Relaxed structures: Y3ScO6

In Y3ScO6, one Sc atom in 4 (site 2 of 2) was replaced by Sr or La. All runs used one cell of 40 atoms, in which the atoms and the lattice relaxed.

Sr substituting for Sc (site 2 of 2) in Y3ScO6 (R-3), 1 in 4, spin-polarized, relaxed in r2SCAN (VASP):
{"group": "R-3", "cell": {"a": 9.6, "c": 21.852}, "sites": [["O", "18f", 0.0248, 0.2049, 0.5483], ["O", "18f", 0.0266, 0.1831, 0.8157], ["O", "18f", 0.0305, 0.1859, 0.3052], ["O", "18f", 0.0329, 0.2427, 0.0489], ["Sc", "3b", 0, 0, 0.5], ["Sc", "6c", 0, 0, 0.2454], ["Sr", "3a", 0, 0, 0], ["Y", "18f", 0.0381, 0.2581, 0.6485], ["Y", "18f", 0.0415, 0.2736, 0.1478]]}

Sr substituting for Sc (site 2 of 2) in Y3ScO6 (R-3), 1 in 4, spin-polarized, relaxed in PBEsol (VASP):
{"group": "R-3", "cell": {"a": 9.537, "c": 21.712}, "sites": [["O", "18f", 0.0253, 0.2055, 0.5481], ["O", "18f", 0.0268, 0.1832, 0.8159], ["O", "18f", 0.0307, 0.186, 0.3052], ["O", "18f", 0.0332, 0.243, 0.0487], ["Sc", "3b", 0, 0, 0.5], ["Sc", "6c", 0, 0, 0.2454], ["Sr", "3a", 0, 0, 0], ["Y", "18f", 0.0382, 0.2581, 0.6485], ["Y", "18f", 0.0417, 0.2737, 0.1477]]}

La substituting for Sc (site 2 of 2) in Y3ScO6 (R-3), 1 in 4, relaxed in r2SCAN (VASP):
{"group": "R-3", "cell": {"a": 9.605, "c": 21.801}, "sites": [["La", "3a", 0, 0, 0], ["O", "18f", 0.0261, 0.2054, 0.5486], ["O", "18f", 0.0264, 0.1835, 0.8151], ["O", "18f", 0.03, 0.1861, 0.3059], ["O", "18f", 0.0315, 0.2358, 0.0486], ["Sc", "3b", 0, 0, 0.5], ["Sc", "6c", 0, 0, 0.2455], ["Y", "18f", 0.0363, 0.2562, 0.6483], ["Y", "18f", 0.0414, 0.2736, 0.1485]]}

La substituting for Sc (site 2 of 2) in Y3ScO6 (R-3), 1 in 4, relaxed in PBEsol (VASP):
{"group": "R-3", "cell": {"a": 9.543, "c": 21.66}, "sites": [["La", "3a", 0, 0, 0], ["O", "18f", 0.0266, 0.206, 0.5484], ["O", "18f", 0.0266, 0.1836, 0.8152], ["O", "18f", 0.0301, 0.1863, 0.306], ["O", "18f", 0.0318, 0.236, 0.0484], ["Sc", "3b", 0, 0, 0.5], ["Sc", "6c", 0, 0, 0.2455], ["Y", "18f", 0.0364, 0.2563, 0.6482], ["Y", "18f", 0.0415, 0.2735, 0.1485]]}
